Relaxed structures from a DFT study of these cases:
- O in place of one Pt atom in the top plane of the Pt(111) surface
- O in place of one Pt atom 2.3 Å below the Pt(111) surface
- O in place of one Pt atom 4.6 Å below the Pt(111) surface

They can include metastable forms, forms that only their symmetry keeps from distorting, and reference structures, such as a clean host or a free molecule. Many lattices were held, and may come from another functional. Learned potentials proposed many of the starting structures, and made any amorphous part.

A slab (1 O and 41 Pt atoms), relaxed in rev-vdW-DF2 with the first 14 atoms held:
42
Lattice="7.3901 0 0 -3.695 6.4 0 0 0 24.9" pbc="T T F"
Pt 4.223 0.61 5.5
Pt -0.528 1.524 5.5
Pt 2.111 2.438 5.5
Pt 4.751 3.352 5.5
Pt 0 4.267 5.5
Pt 2.639 5.181 5.5
Pt -2.112 6.095 5.5
Pt 5.807 0.305 7.781
Pt 1.056 1.219 7.781
Pt 3.695 2.133 7.781
Pt -1.056 3.048 7.781
Pt 1.584 3.962 7.781
Pt 4.223 4.876 7.781
Pt -0.528 5.79 7.781
Pt 2.642 0.911 10.047
Pt 5.278 1.827 10.054
Pt 0.531 2.75 10.052
Pt 3.166 3.661 10.056
Pt -1.577 4.567 10.05
Pt 1.052 5.486 10.066
Pt 3.69 6.398 10.05
Pt 4.234 0.607 12.339
Pt -0.525 1.528 12.313
Pt 2.117 2.446 12.311
Pt 4.763 3.37 12.315
Pt -2.102 6.101 12.31
Pt 0.014 4.276 12.362
Pt 2.642 5.187 12.351
Pt 3.721 2.157 14.548
Pt 5.808 0.274 14.649
Pt 1.067 1.273 14.572
Pt -1.022 3.063 14.602
Pt 4.281 4.912 14.599
Pt 1.595 4.005 14.675
Pt -0.478 5.81 14.66
Pt 0.035 0.052 16.842
Pt 2.692 0.982 16.822
Pt 5.289 1.808 16.809
Pt 3.248 3.693 16.835
Pt -1.636 4.654 16.93
Pt 0.643 2.706 16.973
O -0.096 4.173 17.988

A slab (1 O and 41 Pt atoms), relaxed in rev-vdW-DF2 with the first 14 atoms held:
42
Lattice="7.3901 0 0 -3.695 6.4 0 0 0 24.9" pbc="T T F"
Pt 4.223 0.61 5.5
Pt -0.528 1.524 5.5
Pt 2.111 2.438 5.5
Pt 4.751 3.352 5.5
Pt 0 4.267 5.5
Pt 2.639 5.181 5.5
Pt -2.112 6.095 5.5
Pt 5.807 0.305 7.781
Pt 1.056 1.219 7.781
Pt 3.695 2.133 7.781
Pt -1.056 3.048 7.781
Pt 1.584 3.962 7.781
Pt 4.223 4.876 7.781
Pt -0.528 5.79 7.781
Pt 7.388 0.003 10.044
Pt 2.642 0.912 10.046
Pt 0.525 2.75 10.046
Pt 5.276 1.824 10.053
Pt 3.166 3.662 10.062
Pt -1.582 4.569 10.056
Pt 1.058 5.487 10.073
Pt 4.217 0.611 12.348
Pt -0.533 1.518 12.309
Pt 2.107 2.447 12.316
Pt 4.749 3.355 12.327
Pt 0.015 4.271 12.35
Pt -2.11 6.087 12.307
Pt 2.636 5.182 12.359
Pt 1.052 1.211 14.553
Pt 3.701 2.13 14.598
Pt -1.066 3.027 14.576
Pt 4.204 4.893 14.609
Pt -0.496 5.778 14.64
Pt 5.786 0.273 14.661
Pt 1.538 3.981 14.703
Pt 2.637 0.897 16.825
Pt -1.58 4.57 16.821
Pt 5.151 1.808 16.918
Pt 0.525 2.79 16.868
Pt 3.135 3.616 16.853
Pt 3.716 6.266 16.897
O -0.586 1.455 18.016

A slab (1 O and 41 Pt atoms), relaxed in rev-vdW-DF2 with the first 14 atoms held:
42
Lattice="7.3901 0 0 -3.695 6.4 0 0 0 24.9" pbc="T T F"
Pt 4.223 0.61 5.5
Pt -0.528 1.524 5.5
Pt 2.111 2.438 5.5
Pt 4.751 3.352 5.5
Pt 0 4.267 5.5
Pt 2.639 5.181 5.5
Pt -2.112 6.095 5.5
Pt 5.807 0.305 7.781
Pt 1.056 1.219 7.781
Pt 3.695 2.133 7.781
Pt -1.056 3.048 7.781
Pt 1.584 3.962 7.781
Pt 4.223 4.876 7.781
Pt -0.528 5.79 7.781
Pt 7.367 0.003 10.033
Pt 2.645 0.919 10.047
Pt -1.578 4.538 10.035
Pt 5.275 1.813 10.056
Pt 0.536 2.742 10.078
Pt 3.166 3.661 10.081
Pt 1.037 5.485 10.069
Pt -2.127 6.066 12.201
Pt 4.239 0.628 12.383
Pt -0.514 1.562 12.351
Pt 2.124 2.438 12.366
Pt 4.749 3.379 12.362
Pt 0.036 4.296 12.379
Pt 2.673 5.207 12.364
O -2.234 5.911 14.191
Pt 5.913 0.378 14.635
Pt 3.75 2.245 14.611
Pt -1.061 3.136 14.622
Pt 1.769 4.062 14.626
Pt 1.057 1.384 14.713
Pt -0.316 5.763 14.742
Pt 3.336 3.794 16.837
Pt 0.143 0.094 16.919
Pt 2.771 1.008 16.913
Pt 5.397 1.947 16.909
Pt 0.648 2.905 16.931
Pt -1.481 4.667 16.942
Pt 1.26 5.589 16.972

A slab (1 O and 41 Pt atoms), relaxed in rev-vdW-DF2 with the first 14 atoms held:
42
Lattice="7.3901 0 0 -3.695 6.4 0 0 0 24.9" pbc="T T F"
Pt 4.223 0.61 5.5
Pt -0.528 1.524 5.5
Pt 2.111 2.438 5.5
Pt 4.751 3.352 5.5
Pt 0 4.267 5.5
Pt 2.639 5.181 5.5
Pt -2.112 6.095 5.5
Pt 5.807 0.305 7.781
Pt 1.056 1.219 7.781
Pt 3.695 2.133 7.781
Pt -1.056 3.048 7.781
Pt 1.584 3.962 7.781
Pt 4.223 4.876 7.781
Pt -0.528 5.79 7.781
Pt 2.645 0.924 10.059
Pt 5.284 1.819 10.059
Pt 0.528 2.743 10.053
Pt 3.173 3.664 10.06
Pt -1.591 4.573 10.06
Pt 1.046 5.486 10.059
Pt 3.699 6.392 10.059
Pt -0.492 1.498 12.329
Pt 2.117 2.481 12.328
Pt 4.785 3.246 12.332
Pt -0.039 4.249 12.329
Pt 2.531 5.205 12.331
Pt -2.035 6.177 12.331
Pt 4.224 0.611 12.358
O 4.224 4.877 13.371
Pt 5.848 0.317 14.606
Pt 1.101 1.198 14.589
Pt 3.665 2.165 14.606
Pt -1.096 3.02 14.589
Pt 1.579 4.012 14.589
Pt -0.539 5.751 14.605
Pt 0.527 2.746 16.834
Pt 3.186 3.699 16.79
Pt -1.628 4.571 16.79
Pt -3.672 6.368 16.791
Pt 2.633 0.902 16.872
Pt 5.267 1.844 16.873
Pt 1.071 5.49 16.871

A slab (1 O and 41 Pt atoms), relaxed in rev-vdW-DF2 with the first 14 atoms held:
42
Lattice="7.3901 0 0 -3.695 6.4 0 0 0 24.9" pbc="T T F"
Pt 4.223 0.61 5.5
Pt -0.528 1.524 5.5
Pt 2.111 2.438 5.5
Pt 4.751 3.352 5.5
Pt 0 4.267 5.5
Pt 2.639 5.181 5.5
Pt -2.112 6.095 5.5
Pt 5.807 0.305 7.781
Pt 1.056 1.219 7.781
Pt 3.695 2.133 7.781
Pt -1.056 3.048 7.781
Pt 1.584 3.962 7.781
Pt 4.223 4.876 7.781
Pt -0.528 5.79 7.781
Pt 2.642 0.918 10.045
Pt 5.279 1.824 10.045
Pt 1.051 5.488 10.045
Pt 0.527 2.743 10.051
Pt 3.169 3.664 10.072
Pt -1.59 4.571 10.072
Pt -3.69 6.396 10.072
Pt 4.222 0.611 12.329
Pt -0.541 1.542 12.316
Pt 2.103 2.42 12.316
Pt 0.02 4.271 12.316
Pt 4.724 3.388 12.362
Pt 2.683 5.187 12.364
Pt -2.129 6.057 12.363
Pt 5.867 0.304 14.55
Pt 1.059 1.156 14.544
Pt 3.667 2.192 14.55
Pt -1.115 3.081 14.545
Pt 1.637 4 14.545
Pt -0.563 5.742 14.551
Pt 7.374 0.013 16.828
Pt 2.655 0.941 16.792
Pt 5.289 1.806 16.792
Pt 0.527 2.746 16.763
Pt 3.166 3.642 16.83
Pt -1.567 4.584 16.831
Pt 1.028 5.492 16.794
O 4.222 4.881 18.08

A slab (1 O and 41 Pt atoms), relaxed in rev-vdW-DF2 with the first 14 atoms held:
42
Lattice="7.3901 0 0 -3.695 6.4 0 0 0 24.9" pbc="T T F"
Pt 4.223 0.61 5.5
Pt -0.528 1.524 5.5
Pt 2.111 2.438 5.5
Pt 4.751 3.352 5.5
Pt 0 4.267 5.5
Pt 2.639 5.181 5.5
Pt -2.112 6.095 5.5
Pt 5.807 0.305 7.781
Pt 1.056 1.219 7.781
Pt 3.695 2.133 7.781
Pt -1.056 3.048 7.781
Pt 1.584 3.962 7.781
Pt 4.223 4.876 7.781
Pt -0.528 5.79 7.781
Pt 5.314 1.725 10.044
Pt 3.059 3.678 10.044
Pt -1.512 4.655 10.044
Pt 2.649 0.96 10.061
Pt 0.484 2.729 10.06
Pt 1.056 5.486 10.078
Pt -3.661 6.369 10.06
O 4.751 3.353 11.096
Pt 4.212 0.642 12.331
Pt -0.56 1.503 12.317
Pt 2.111 2.477 12.319
Pt -0.022 4.24 12.33
Pt 2.674 5.175 12.33
Pt -2.077 6.077 12.318
Pt 3.715 2.17 14.492
Pt -1.095 3.046 14.491
Pt 4.246 4.841 14.491
Pt 5.82 0.294 14.563
Pt 1.057 1.22 14.555
Pt 1.57 3.958 14.562
Pt -0.523 5.806 14.562
Pt 5.278 1.839 16.814
Pt 3.18 3.656 16.814
Pt -1.588 4.566 16.814
Pt -0.002 0.019 16.858
Pt 2.629 0.904 16.858
Pt 0.547 2.74 16.858
Pt 1.059 5.487 16.854

A slab (1 O and 41 Pt atoms), relaxed in rev-vdW-DF2 with the first 14 atoms held:
42
Lattice="7.3901 0 0 -3.695 6.4 0 0 0 24.9" pbc="T T F"
Pt 4.223 0.61 5.5
Pt -0.528 1.524 5.5
Pt 2.111 2.438 5.5
Pt 4.751 3.352 5.5
Pt 0 4.267 5.5
Pt 2.639 5.181 5.5
Pt -2.112 6.095 5.5
Pt 5.807 0.305 7.781
Pt 1.056 1.219 7.781
Pt 3.695 2.133 7.781
Pt -1.056 3.048 7.781
Pt 1.584 3.962 7.781
Pt 4.223 4.876 7.781
Pt -0.528 5.79 7.781
Pt 0.494 2.758 10.026
Pt 1.073 5.456 10.043
Pt 0.012 0.013 10.067
Pt 2.642 0.912 10.063
Pt 5.275 1.854 10.062
Pt 3.198 3.67 10.06
Pt -1.619 4.556 10.103
Pt 4.321 0.558 12.25
Pt 2.032 2.55 12.24
Pt -0.521 1.57 12.312
Pt -0.066 4.279 12.309
Pt 2.744 5.19 12.322
Pt -2.069 6.078 12.338
O 3.959 2.445 12.805
Pt 5.898 0.388 14.588
Pt 1.145 1.304 14.576
Pt -0.973 3.137 14.576
Pt 1.657 4.042 14.577
Pt 4.321 4.964 14.59
Pt -0.434 5.9 14.577
Pt 3.821 2.277 14.789
Pt 0.138 0.172 16.932
Pt 0.699 2.886 16.91
Pt -1.453 4.716 16.879
Pt 1.191 5.644 16.886
Pt 2.77 1.052 16.963
Pt 5.457 1.98 16.971
Pt 3.301 3.849 16.974
